Relaxed crystal structures

Ti3SiC (Pm-3m), relaxed in r2SCAN:
{"group": "Pm-3m", "cell": {"a": 4.113}, "sites": [["Ti", "3c", 0, 0.5, 0.5], ["Si", "1a", 0, 0, 0], ["C", "1b", 0.5, 0.5, 0.5]]}

MgTi3C (Pm-3m), no spin, relaxed in r2SCAN:
{"group": "Pm-3m", "cell": {"a": 4.247}, "sites": [["Ti", "3c", 0, 0.5, 0.5], ["Mg", "1a", 0, 0, 0], ["C", "1b", 0.5, 0.5, 0.5]]}

MgTi3N (Pm-3m), no spin, relaxed in r2SCAN:
{"group": "Pm-3m", "cell": {"a": 4.178}, "sites": [["Ti", "3c", 0, 0.5, 0.5], ["Mg", "1a", 0, 0, 0], ["N", "1b", 0.5, 0.5, 0.5]]}
